Relaxed point defects in Zn2SbI (I-42d)

Each is one defect in a periodic cell, named by the atoms that it adds and removes. Nearby atoms may have rearranged, and its site needn't be the most stable one. Unless it was free, the lattice is the bulk crystal's, which may come from another functional.

One interstitial Sb atom (I12Sb13Zn24, charge +2, atomic moments summing to 0.5 μB), relaxed in r2SCAN+rVV10:
49
Lattice="3.1 -9.3001 -6.3159 3.1 9.3001 -6.3159 9.3001 -3.1 6.3159" pbc="T T T"
Sb 6.148 -3.016 -9.57
Sb 6.112 2.981 -9.567
Zn 4.599 -4.311 -8.028
Zn 7.718 -1.826 -7.971
Zn 4.548 1.776 -7.987
I 6.141 -0.01 -6.452
I 6.116 -6.214 -6.445
I 12.355 -0.082 -6.378
Sb 3.149 3.148 -6.361
Sb 9.212 -3.079 -6.337
Zn 7.989 -4.783 -4.886
Zn 4.334 -1.703 -4.862
Zn 4.355 -7.829 -4.788
Zn 14.212 -4.542 -4.81
Zn 10.52 -1.581 -4.782
Zn 4.36 4.786 -4.827
Zn 7.989 1.671 -4.695
I 6.042 -3.525 -3.401
I 6.196 -9.354 -3.293
Sb 9.216 -6.31 -3.26
I 12.296 -3.107 -3.229
Sb 3.145 -0.082 -3.196
I 6.155 3.39 -3.197
Sb 9.492 0.137 -3.144
Sb 6.422 -0.204 -2.997
Zn 10.817 -5.006 -1.77
Zn 4.59 -5.132 -1.668
Zn 7.724 5.174 -1.673
Zn 7.729 -7.622 -1.643
Zn 1.555 -1.353 -1.604
Zn 4.541 1.477 -1.616
Zn 10.948 1.507 -1.485
Zn 8.318 -1.06 -1.132
Sb 6.218 -6.274 -0.077
Sb 12.287 -6.257 -0.117
I 3.136 -3.117 -0.124
I 9.294 3.221 -0.087
I 9.393 -3.132 0.022
Sb 6.222 0.124 -0.036
Zn 4.869 -1.605 1.401
Zn 11.102 -7.863 1.463
Zn 7.412 -4.689 1.522
Zn 7.657 1.685 1.503
Zn 11.26 -1.501 1.566
Sb 6.234 -3.014 3.022
I 9.334 0.012 3.034
I 9.324 -6.175 3.079
Zn 7.787 -1.787 4.615
Sb 9.307 -3.084 6.185

One interstitial Sb atom (I12Sb13Zn24, charge -2, atomic moments summing to 0.5 μB), relaxed in r2SCAN+rVV10:
49
Lattice="3.1 -9.3001 -6.3159 3.1 9.3001 -6.3159 9.3001 -3.1 6.3159" pbc="T T T"
Sb 6.228 -3 -9.41
Zn 5.035 1.756 -8.201
Zn 7.995 -1.815 -8.001
Zn 4.836 -4 -7.549
Sb 3.494 2.596 -6.418
I 6.248 6.06 -6.399
I 6.452 -6.05 -6.291
Sb 9.42 -3.069 -6.324
I 6.406 -0.038 -6.33
Sb 3.209 9.048 -6.276
Sb 3.129 -2.815 -6.104
I 12.281 0.102 -6.096
Zn 4.113 -7.327 -5.454
Zn 14.124 -4.672 -4.678
Zn 8.256 -4.641 -4.676
Zn 10.523 -1.43 -4.719
Zn 4.437 -1.195 -4.675
Zn 8.074 1.695 -4.611
Zn 3.019 4.334 -4.647
Sb 3.247 -6.063 -3.429
I 6.248 -3.1 -3.254
I 6.246 -9.268 -3.202
Sb 9.439 -6.348 -3.207
I 12.412 -3.058 -3.227
I 6.246 3.228 -3.197
Sb 9.268 0.037 -3.079
Sb 2.984 0.149 -3.115
I 12.332 3.169 -3.147
Zn 4.664 1.484 -1.781
I 12.277 -9.16 -1.669
Zn 10.983 -5.039 -1.677
Zn 4.725 -4.908 -1.681
Zn 7.602 -1.256 -1.658
Zn 7.867 5.076 -1.679
Zn 7.827 -7.543 -1.601
Zn 1.725 -1.428 -1.559
Zn 10.694 0.619 -1.066
I 9.192 -3.3 -0.279
Sb 6.043 0.087 -0.176
I 9.33 3.387 -0.203
Sb 6.2 -6.266 -0.096
Zn 10.995 -1.901 1.26
Zn 4.833 -1.477 1.393
Zn 7.531 1.45 1.403
Zn 7.455 -4.712 1.485
Sb 9.819 0.329 1.62
Zn 11.011 -7.523 1.654
Sb 6.205 -3.001 2.917
Zn 7.97 -2.285 4.56

I in place of one Sb atom (I13Sb11Zn24, charge +1, atomic moments summing to 0.5 μB), relaxed in r2SCAN+rVV10:
48
Lattice="3.1 -9.3001 -6.3159 3.1 9.3001 -6.3159 9.3001 -3.1 6.3159" pbc="T T T"
Sb 6.267 -3.126 -9.486
Sb 6.111 3.051 -9.497
Zn 4.71 -4.31 -7.853
Zn 7.736 -1.793 -7.886
Zn 4.654 1.753 -7.846
I 6.186 -6.243 -6.334
Sb 3.109 -3.064 -6.321
Sb 9.261 -3.109 -6.334
I 6.201 -0.013 -6.316
I 12.374 0.013 -6.314
Sb 9.268 3.095 -6.324
I 6.228 6.144 -6.3
Zn 10.51 -1.534 -4.773
Zn 4.381 4.602 -4.766
Zn 8.006 -4.605 -4.692
Zn 4.348 -1.519 -4.712
Zn 8.007 1.574 -4.717
Zn 4.621 -7.617 -4.574
Zn 14.025 -4.781 -4.554
I 6.212 -9.345 -3.194
Sb 9.284 -6.189 -3.166
I 6.157 -3.088 -3.153
I 12.355 -3.09 -3.187
Sb 9.279 0.005 -3.169
Sb 3.075 0.063 -3.159
I 6.177 3.089 -3.151
I 12.395 3.106 -3.144
Sb 9.321 6.139 -3.138
Zn 10.754 -10.873 -1.738
Zn 4.657 -4.987 -1.658
Zn 1.74 -1.489 -1.664
Zn 10.827 -4.928 -1.576
Zn 7.767 -1.279 -1.573
Zn 4.688 1.24 -1.582
Zn 10.875 1.241 -1.613
Zn 7.72 4.924 -1.571
Zn 7.769 -7.436 -1.546
I 9.295 -3.103 0.008
Sb 6.234 -0.001 0.005
Sb 12.393 -0.028 -0.015
I 9.327 3.134 -0.041
I 12.384 6.164 -0.007
Zn 11.152 -7.735 1.542
Zn 7.482 -4.636 1.524
Zn 5.023 -1.562 1.6
Zn 11.071 -1.526 1.568
Zn 7.471 1.602 1.557
I 9.331 0.089 3.132

I in place of one Zn atom (I13Sb12Zn23, charge +1), relaxed in r2SCAN+rVV10:
48
Lattice="3.1 -9.3001 -6.3159 3.1 9.3001 -6.3159 9.3001 -3.1 6.3159" pbc="T T T"
Sb 6.242 -2.963 -9.543
Sb 5.787 3.218 -9.253
I 9.801 -0.376 -9.144
Zn 4.829 -4.28 -7.884
Zn 7.832 -1.865 -7.88
Zn 4.474 1.663 -7.657
I 6.335 -6.072 -6.47
Sb 3.195 -3.079 -6.332
Sb 9.318 -3.145 -6.261
I 6.197 0.002 -6.303
Sb 9.274 3.072 -6.347
I 6.178 6.176 -6.317
Zn 14.006 -4.758 -4.784
Zn 8.04 -4.723 -4.744
Zn 10.562 -1.549 -4.739
Zn 7.994 1.586 -4.722
Zn 4.376 4.671 -4.702
Zn 4.319 -1.544 -4.644
I 4.038 -8.109 -4.365
I 6.167 -3.138 -3.171
Sb 9.281 0.002 -3.193
I 6.2 3.119 -3.166
Sb 9.282 -6.23 -3.125
I 12.363 -3.093 -3.112
Sb 3.086 0.034 -3.07
Sb 9.454 6.037 -3.137
Zn 10.731 -10.79 -1.774
Zn 7.747 -7.512 -1.564
Zn 4.665 -4.95 -1.628
Zn 10.863 -4.987 -1.573
Zn 7.761 -1.287 -1.605
Zn 10.816 1.204 -1.57
Zn 7.754 4.936 -1.568
Zn 1.515 -1.219 -1.508
Zn 4.647 1.325 -1.513
Sb 11.93 6.136 -0.23
I 9.325 -3.125 0.003
Sb 6.192 -0.068 -0.018
I 9.207 2.991 0.004
I 9.347 -9.263 0.067
Sb 12.307 0.022 0.121
Zn 11.116 -7.674 1.483
Zn 7.568 -4.73 1.495
Zn 5.093 -1.71 1.574
Zn 7.379 1.487 1.605
Zn 11.062 -1.595 1.65
I 9.341 -6.218 3.18
I 9.317 0.092 3.183

I in place of one Zn atom (I13Sb12Zn23, charge -1), loosely relaxed in r2SCAN+rVV10:
48
Lattice="3.1 -9.3001 -6.3159 3.1 9.3001 -6.3159 9.3001 -3.1 6.3159" pbc="T T T"
Sb 6.204 -3.059 -9.435
Sb 5.67 3.819 -8.846
Zn 7.897 -1.829 -7.968
Zn 4.778 -4.456 -7.844
Zn 4.505 1.851 -7.683
I 6.385 -6.198 -6.434
I 6.229 0.055 -6.385
Sb 3.173 -3.147 -6.344
Sb 9.368 -3.089 -6.298
I 6.208 6.294 -6.131
Zn 14.286 -4.789 -4.883
Zn 8.115 -4.741 -4.818
Zn 4.409 -1.533 -4.818
Zn 8.044 1.561 -4.776
Zn 10.639 -1.525 -4.736
Zn 4.338 4.695 -4.723
I 3.426 -7.468 -4.526
Sb 9.346 -6.235 -3.153
I 6.276 -3.117 -3.227
Sb 3.206 -0.015 -3.178
Sb 9.3 -0.002 -3.186
I 6.24 3.117 -3.229
I 12.191 3.214 -3.226
I 6.306 -9.302 -3.062
I 12.466 -3.055 -3.138
Zn 4.892 -5.025 -1.725
Zn 10.986 -4.967 -1.668
Zn 1.745 -1.427 -1.652
Zn 7.895 -7.622 -1.557
Zn 7.817 -1.308 -1.567
Zn 4.751 1.309 -1.613
Zn 10.825 1.268 -1.585
Zn 7.777 4.968 -1.62
Sb 12.429 5.938 -0.236
Sb 6.31 -6.293 -0.064
I 9.411 -9.358 0.035
I 9.351 -3.146 -0.019
Sb 6.231 -0.043 -0.025
I 9.237 3.06 -0.028
Sb 12.218 0.019 0.161
Zn 7.418 -4.614 1.488
Zn 11.053 -7.62 1.583
Zn 4.831 -1.425 1.608
Zn 7.469 1.51 1.561
Zn 11.026 -1.581 1.725
Sb 6.121 -3.082 3.023
I 9.262 -0.027 3.254
Zn 7.768 -2.034 4.613

Sb in place of one I atom (I11Sb13Zn24, charge -2), relaxed in r2SCAN+rVV10:
48
Lattice="3.1 -9.3001 -6.3159 3.1 9.3001 -6.3159 9.3001 -3.1 6.3159" pbc="T T T"
Sb 6.19 0.004 -12.585
Sb 6.275 -3.1 -9.432
Sb 6.129 3.102 -9.422
Zn 4.646 -4.307 -7.882
Zn 7.56 -1.674 -7.689
Zn 4.851 1.654 -7.689
Sb 9.28 -3.102 -6.386
Sb 3.138 3.092 -6.384
I 6.197 -6.214 -6.313
Sb 3.106 -3.065 -6.269
Sb 6.204 -0.01 -6.321
I 12.398 -0.018 -6.323
Sb 9.302 3.076 -6.258
Zn 7.867 1.351 -4.951
Zn 4.53 -1.352 -4.94
Zn 4.341 -7.703 -4.694
Zn 14.248 -4.665 -4.661
Zn 8.049 -4.621 -4.747
Zn 10.504 -1.608 -4.724
Zn 4.324 4.61 -4.724
I 6.211 -9.283 -3.187
Sb 9.291 -6.203 -3.169
I 6.207 -3.109 -3.155
I 12.384 -3.097 -3.173
Sb 3.095 -0.069 -3.196
Sb 9.297 0.064 -3.216
I 6.196 3.099 -3.138
Zn 10.856 -11.147 -1.572
Zn 7.725 -7.445 -1.581
Zn 4.727 -4.994 -1.627
Zn 10.906 -4.968 -1.627
Zn 1.546 -1.232 -1.553
Zn 7.784 -1.248 -1.634
Zn 4.638 1.239 -1.639
Zn 10.859 1.242 -1.601
Zn 7.738 4.91 -1.603
I 3.116 -3.101 0.006
I 9.322 -3.088 -0.021
Sb 6.206 -0.012 -0.038
I 9.31 3.097 0.025
Zn 7.485 -4.618 1.544
Zn 11.154 -7.759 1.567
Zn 4.919 -1.529 1.573
Zn 11.203 -1.531 1.566
Zn 7.446 1.544 1.561
Sb 6.201 -3.094 3.147
I 9.286 -6.167 3.163
I 9.286 0.005 3.158

Zn in place of one Sb atom (I12Sb11Zn25, charge +1), relaxed in r2SCAN+rVV10:
48
Lattice="3.1 -9.3001 -6.3159 3.1 9.3001 -6.3159 9.3001 -3.1 6.3159" pbc="T T T"
Zn 5.273 -1.117 -10.542
Zn 6.952 0.957 -10.495
I 9.276 -0.08 -9.505
Sb 6.11 3.108 -9.481
Sb 6.282 -3.14 -9.44
Zn 4.706 -4.356 -7.826
Zn 7.788 -1.885 -7.799
Zn 4.612 1.873 -7.806
I 12.458 -0.15 -6.388
Sb 9.274 3.012 -6.397
I 6.131 -6.219 -6.294
I 6.159 -0.012 -6.272
Sb 3.099 3.233 -6.298
Sb 9.342 -3.127 -6.236
Zn 7.989 -4.713 -4.762
Zn 10.58 -1.457 -4.765
Zn 4.517 4.744 -4.804
Zn 4.316 -1.608 -4.662
Zn 7.996 1.552 -4.735
Sb 9.29 -6.219 -3.163
I 6.19 -3.096 -3.157
Sb 9.314 0.047 -3.155
Sb 9.243 6.124 -3.21
I 12.386 -3.059 -3.094
Sb 3.159 0.101 -3.141
I 6.205 3.136 -3.146
Zn 1.08 -0.855 -2.085
Zn 4.688 -4.955 -1.664
Zn 7.816 -7.555 -1.568
Zn 7.772 -1.247 -1.596
Zn 10.791 -4.95 -1.545
Zn 4.631 1.398 -1.483
Zn 10.788 1.358 -1.538
Zn 7.79 4.89 -1.492
I 3.113 -3.043 -0.065
Sb 12.383 -6.201 0.001
I 9.306 -3.074 0.014
Sb 6.24 0.048 -0.026
I 9.444 3.24 0.048
Zn 12.32 6.152 -0.011
Zn 11.09 -7.897 1.388
Zn 7.401 -4.708 1.482
Zn 4.968 -1.57 1.48
Zn 7.499 1.65 1.506
Zn 11.189 -1.474 1.559
I 9.284 -6.168 3.111
I 9.335 -0.003 3.17
Zn 8.239 -2.27 4.182

Zn in place of one Sb atom (I12Sb11Zn25, charge +3), relaxed in r2SCAN+rVV10:
48
Lattice="3.1 -9.3001 -6.3159 3.1 9.3001 -6.3159 9.3001 -3.1 6.3159" pbc="T T T"
Sb 6.254 -2.962 -9.603
Sb 6.06 2.971 -9.504
Zn 4.592 -4.165 -8.039
Zn 7.68 -1.777 -7.855
Zn 4.573 1.674 -7.821
I 6.192 -6.165 -6.347
Sb 9.241 -3.09 -6.348
Sb 3.143 -3.034 -6.292
I 6.172 -0.001 -6.288
I 12.363 0.029 -6.287
Sb 9.272 3.075 -6.3
I 6.228 6.131 -6.308
Zn 14.872 -2.296 -5.442
Zn 4.343 4.627 -4.771
Zn 7.995 -4.571 -4.693
Zn 13.972 -4.632 -4.682
Zn 4.331 -1.46 -4.678
Zn 10.43 -1.532 -4.741
Zn 7.947 1.59 -4.708
Zn 4.911 -7.404 -4.408
I 6.249 -9.338 -3.18
Sb 9.272 -6.16 -3.166
Sb 9.227 0.034 -3.161
I 12.41 2.993 -3.162
I 6.123 -3.099 -3.147
I 12.26 -3.103 -3.145
Sb 3.048 0.114 -3.095
I 6.13 3.124 -3.147
Sb 9.363 6.076 -3.063
Zn 1.966 -1.857 -1.986
Zn 4.697 -5.035 -1.683
Zn 10.682 -10.917 -1.616
Zn 7.742 -7.423 -1.592
Zn 7.737 -1.314 -1.602
Zn 10.825 1.186 -1.565
Zn 7.676 4.885 -1.558
Zn 10.761 -4.983 -1.488
Zn 4.686 1.246 -1.505
I 9.274 -3.104 0.022
Sb 6.282 0.002 0.014
Sb 12.369 -0.046 0.022
I 9.332 3.147 -0.015
Zn 11.19 -7.782 1.475
Zn 7.486 -4.619 1.502
Zn 5.148 -1.555 1.648
Zn 11.022 -1.573 1.562
Zn 7.462 1.605 1.595
I 9.287 0.009 3.264

Zn in place of one Sb atom (I12Sb11Zn25, charge -1), relaxed in r2SCAN+rVV10:
48
Lattice="3.1 -9.3001 -6.3159 3.1 9.3001 -6.3159 9.3001 -3.1 6.3159" pbc="T T T"
Sb 6.259 -2.769 -9.664
Sb 6.221 2.907 -9.494
I 9.486 -0.103 -9.301
Zn 4.549 -3.947 -8.137
Zn 7.829 -1.921 -7.855
Zn 4.557 1.842 -7.855
I 6.105 -5.941 -6.472
I 12.445 -0.158 -6.31
Sb 9.278 2.972 -6.327
I 6.36 6.054 -6.251
Sb 9.319 -3.122 -6.201
I 6.055 -0.004 -6.151
Sb 3.099 3.167 -6.232
Zn 3.481 7.912 -5.521
Zn 7.909 -4.672 -4.732
Zn 7.93 1.522 -4.702
Zn 10.585 -1.567 -4.612
Zn 4.429 4.679 -4.619
Zn 4.274 -8.317 -4.455
Zn 4.093 -1.512 -4.535
I 12.307 2.84 -3.336
Sb 9.218 -6.17 -3.13
I 6.05 -3.077 -3.128
I 12.344 -3.075 -3.055
Sb 9.22 -0.012 -3.118
I 6.137 3.074 -3.068
Sb 9.371 6.143 -3.082
Sb 2.68 -0.033 -2.911
Zn 4.651 -5.07 -1.613
Zn 10.728 -4.809 -1.568
Zn 0.87 -1.542 -1.584
Zn 7.604 -1.217 -1.573
Zn 7.866 -7.565 -1.466
Zn 10.705 1.227 -1.454
Zn 7.78 4.914 -1.481
Zn 4.329 1.255 -1.408
Zn 0.747 0.7 -0.489
Sb 12.302 -6.115 0.001
I 9.171 -3.045 0.05
Sb 6.08 0.073 0.026
I 9.324 3.169 0
Zn 11.27 -8.019 1.388
Zn 7.414 1.732 1.469
Zn 7.363 -4.751 1.583
Zn 5.045 -1.649 1.593
Zn 11.095 -1.483 1.642
I 9.274 0.3 2.981
Zn 8.206 -2.005 4.452

Zn in place of one Sb atom (I12Sb11Zn25, charge -3), loosely relaxed in r2SCAN+rVV10:
48
Lattice="3.1 -9.3001 -6.3159 3.1 9.3001 -6.3159 9.3001 -3.1 6.3159" pbc="T T T"
Sb 6.16 -2.926 -9.595
I 9.405 -0.065 -9.388
Zn 4.637 -4.164 -7.962
Zn 4.686 1.867 -7.961
Zn 7.801 -1.932 -7.929
I 6.275 -6.021 -6.392
Sb 9.181 3.046 -6.376
Sb 9.36 -3.086 -6.268
I 12.256 0.049 -6.292
Sb 3.172 3.134 -6.316
I 6.142 -0.074 -6.24
I 6.235 6.169 -6.234
Zn 14.531 -2.19 -5.696
Zn 2.694 7.829 -5.481
Zn 4.523 -8.151 -5.075
Zn 7.998 1.461 -4.761
Zn 8.016 -4.636 -4.741
Zn 4.395 4.693 -4.669
Zn 10.578 -1.537 -4.637
Zn 4.104 -1.518 -4.547
Sb 3.219 -6.419 -3.344
I 12.367 2.973 -3.229
Sb 9.272 -6.179 -3.133
I 6.127 -3.091 -3.12
Sb 9.232 -0.024 -3.09
I 6.195 3.079 -3.114
I 12.277 -3.077 -2.997
Sb 2.774 -0.084 -2.881
Zn 7.726 -7.485 -1.561
Zn 4.414 -4.995 -1.565
Zn 4.563 1.222 -1.618
Zn 10.862 1.258 -1.592
Zn 10.779 -4.867 -1.52
Zn 7.668 -1.286 -1.515
Zn 7.858 4.935 -1.502
Zn 0.998 -0.221 -0.762
Sb 12.331 -6.197 0.049
Sb 6.129 0.029 0.041
I 9.321 3.083 -0.005
I 9.218 -3.104 0.064
Zn 11.093 -7.893 1.562
Zn 7.365 -4.846 1.621
Zn 4.971 -1.659 1.583
Zn 7.472 1.611 1.553
Zn 11.309 -1.513 1.671
I 9.337 0.174 3.039
Sb 6.288 -3.145 3.182
Zn 8.363 -2.308 4.484

Zn in place of one Sb atom (I12Sb11Zn25, charge +2, atomic moments summing to 0.5 μB), relaxed in r2SCAN+rVV10:
48
Lattice="3.1 -9.3001 -6.3159 3.1 9.3001 -6.3159 9.3001 -3.1 6.3159" pbc="T T T"
Sb 6.249 -3.056 -9.511
I 9.306 -0.036 -9.498
Sb 6.006 2.961 -9.523
Zn 4.567 -4.211 -7.978
Zn 7.723 -1.857 -7.833
Zn 4.567 1.647 -7.83
I 6.162 -6.185 -6.326
Sb 9.287 -3.109 -6.285
I 6.171 -0.036 -6.285
I 12.31 -0.005 -6.327
Sb 3.093 3.058 -6.302
Sb 9.215 3.09 -6.331
I 6.186 6.159 -6.311
Zn 14.992 -2.448 -5.78
Zn 7.986 -4.585 -4.666
Zn 4.291 -1.487 -4.699
Zn 10.479 -1.519 -4.707
Zn 7.95 1.581 -4.707
Zn 4.351 4.601 -4.727
Zn 14.246 -4.469 -4.587
Zn 4.801 -7.464 -4.451
Sb 9.254 -6.188 -3.158
I 6.092 -3.096 -3.15
I 12.26 -3.115 -3.084
Sb 9.23 0.032 -3.143
Sb 3.013 0.112 -3.124
I 12.355 3.002 -3.149
I 6.174 3.134 -3.108
Sb 9.411 6.174 -3.015
Zn 1.927 -1.85 -2.001
Zn 4.609 -5.037 -1.709
Zn 11.027 -10.975 -1.628
Zn 7.711 -1.294 -1.593
Zn 7.741 -7.434 -1.548
Zn 10.771 -4.955 -1.535
Zn 4.647 1.25 -1.528
Zn 10.776 1.207 -1.5
Zn 7.779 4.916 -1.492
Sb 12.366 -6.169 0.034
I 9.239 -3.1 0.006
Sb 6.251 0.039 0.008
I 9.401 3.185 0.055
Zn 11.08 -7.844 1.443
Zn 7.363 -4.573 1.49
Zn 11.005 -1.553 1.523
Zn 7.485 1.678 1.527
Zn 5.171 -1.469 1.725
I 9.306 0.11 3.114

Zn in place of one Sb atom (I12Sb11Zn25, charge -2, atomic moments summing to 0.5 μB), relaxed in r2SCAN+rVV10:
48
Lattice="3.1 -9.3001 -6.3159 3.1 9.3001 -6.3159 9.3001 -3.1 6.3159" pbc="T T T"
Sb 6.188 -2.748 -9.739
Sb 6.271 2.888 -9.554
I 9.524 -0.163 -9.246
Zn 4.533 -3.965 -8.185
Zn 7.819 -2.029 -7.924
Zn 4.576 1.89 -7.894
I 6.18 -5.67 -6.569
I 12.465 -0.131 -6.292
Sb 9.304 2.994 -6.337
Sb 9.366 -3.095 -6.22
I 6.107 0.034 -6.187
Sb 3.121 3.171 -6.228
I 6.422 6.054 -6.224
Zn 3.432 8.005 -5.575
Zn 7.943 -4.619 -4.738
Zn 4.203 -1.472 -4.687
Zn 7.921 1.638 -4.657
Zn 10.566 -1.497 -4.625
Zn 4.451 4.731 -4.646
Zn 4.284 -8.437 -4.438
I 12.299 2.763 -3.332
I 6.048 -3.07 -3.163
Sb 9.202 -6.166 -3.141
I 12.306 -3.032 -3.054
Sb 9.158 0.01 -3.107
I 6.181 3.149 -3.096
Sb 2.684 -0.156 -3.034
Sb 9.506 6.105 -2.965
Zn 4.623 -5.079 -1.602
Zn 10.683 -4.778 -1.571
Zn 0.885 -1.557 -1.625
Zn 7.461 -1.16 -1.607
Zn 7.872 -7.578 -1.468
Zn 7.78 4.874 -1.509
Zn 10.695 1.188 -1.441
Zn 3.59 0.884 -0.787
Zn 1.109 0.728 -0.52
Sb 12.295 -6.091 -0.057
I 9.123 -2.991 -0.005
Sb 5.921 0.107 0.009
I 9.294 3.124 0.017
Zn 11.299 -7.97 1.39
Zn 7.348 1.698 1.452
Zn 7.39 -4.735 1.582
Zn 11.117 -1.493 1.64
Zn 5.233 -1.647 1.714
I 9.232 0.241 2.947
Zn 8.405 -2.135 4.593

I in place of one Sb atom (I33Sb31Zn64, charge +2), relaxed in r2SCAN+rVV10:
128
Lattice="12.4002 12.4002 0 -12.4002 12.4002 0 0 12.4002 12.6317" pbc="T T T"
Sb -6.189 6.196 0.006
Sb 0.018 6.236 0.002
I -12.389 12.399 0.004
I -3.089 15.492 0.003
I 3.115 15.502 0.004
Sb 0.004 18.556 0.006
I -3.07 21.724 0.005
I 3.086 21.701 0
Zn -4.904 7.777 1.541
Zn 7.406 13.979 1.54
Zn -1.241 4.704 1.585
Zn 1.305 7.771 1.582
Zn -7.392 10.86 1.573
Zn -1.239 10.861 1.579
Zn 4.907 10.86 1.582
Zn -4.893 13.957 1.583
Zn 1.279 13.968 1.569
Zn -1.293 17.039 1.592
Zn -7.421 17.114 1.637
Zn 4.931 17.054 1.587
Zn -4.956 20.119 1.629
Zn 1.25 20.102 1.584
Zn -10.866 14.148 1.749
Zn -1.517 23.076 1.765
I -3.082 6.186 3.137
I -9.297 12.399 3.1
I 9.302 12.41 3.104
I 3.094 18.604 3.143
Sb -6.172 9.291 3.159
Sb 0.024 9.307 3.157
Sb 6.179 9.308 3.16
I -3.079 12.392 3.158
I 3.105 12.407 3.168
Sb -6.166 15.503 3.158
Sb 0.006 15.502 3.155
Sb 6.212 15.517 3.169
Sb 12.338 15.493 3.168
I -9.293 18.595 3.173
I -3.079 18.606 3.172
Sb 0.078 21.713 3.168
Zn -1.518 8.025 4.729
Zn -4.606 10.576 4.718
Zn 1.579 10.568 4.727
Zn -1.546 14.237 4.72
Zn 4.661 14.235 4.738
Zn -10.823 16.759 4.691
Zn -4.619 16.764 4.745
Zn 1.539 16.775 4.737
Zn 7.776 16.78 4.732
Zn 4.648 20.44 4.718
Zn -1.536 20.455 4.721
Zn -7.683 14.268 4.785
Zn -7.729 20.44 4.782
Zn -4.693 22.932 4.779
Zn 1.567 23.023 4.781
Zn -1.532 26.601 4.805
Sb -3.077 9.285 6.305
I -6.157 12.398 6.318
I 0.019 12.389 6.322
Sb -9.299 15.502 6.302
Sb -3.08 15.488 6.326
Sb 3.112 15.523 6.305
I -12.375 18.571 6.299
I -6.167 18.595 6.317
I 0.018 18.622 6.302
I 6.216 18.602 6.303
Sb -9.294 21.715 6.339
Sb -3.081 21.709 6.313
Sb 3.124 21.718 6.314
I -6.206 24.797 6.332
I 0.011 24.799 6.304
Sb -3.099 27.904 6.328
Zn -1.778 10.847 7.836
Zn 1.813 13.95 7.826
Zn -1.851 17.12 7.835
Zn -4.337 13.947 7.923
Zn -8.002 17.055 7.859
Zn 4.404 17.06 7.879
Zn -10.516 20.096 7.868
Zn -4.362 20.178 7.898
Zn 1.84 20.186 7.905
Zn 8.032 20.171 7.9
Zn -8.042 23.267 7.925
Zn -1.829 23.251 7.906
Zn 4.383 23.279 7.889
Zn -4.364 26.339 7.895
Zn 1.837 26.38 7.906
Zn -1.801 29.455 7.891
Sb 3.137 18.618 9.45
Sb 3.103 12.483 9.475
I -6.181 15.475 9.454
I 0.031 15.499 9.509
Sb -3.084 18.628 9.472
Sb 9.295 18.596 9.459
I -6.2 21.708 9.471
I 0.006 21.7 9.466
I 6.217 21.713 9.474
Sb 9.325 24.722 9.466
Sb -3.077 24.811 9.474
Sb 3.103 24.815 9.462
I -6.197 27.893 9.482
I 0.005 27.899 9.466
Sb 3.123 30.965 9.474
I 0.01 34.093 9.537
Zn -1.702 13.923 10.852
Zn -10.655 23.291 10.89
Zn -4.689 17.363 10.985
Zn 1.575 17.412 11.049
Zn -7.687 19.842 10.996
Zn 4.661 19.892 11.05
Zn -4.613 23.522 11.04
Zn 1.561 23.547 11.045
Zn 7.702 23.557 11.046
Zn 4.627 26.103 11.042
Zn -1.54 19.897 11.055
Zn -7.685 26.072 11.056
Zn -1.531 26.079 11.057
Zn -4.618 29.715 11.068
Zn 1.563 29.705 11.05
Zn -1.543 32.198 11.061
I -3.052 15.477 12.616
Sb 6.216 18.608 12.615
I -3.077 21.701 12.627
I 3.118 21.693 12.622
Sb -6.147 24.803 12.625
Sb 0.019 24.809 12.629
Sb 6.159 24.81 12.619
I -9.294 27.875 12.627
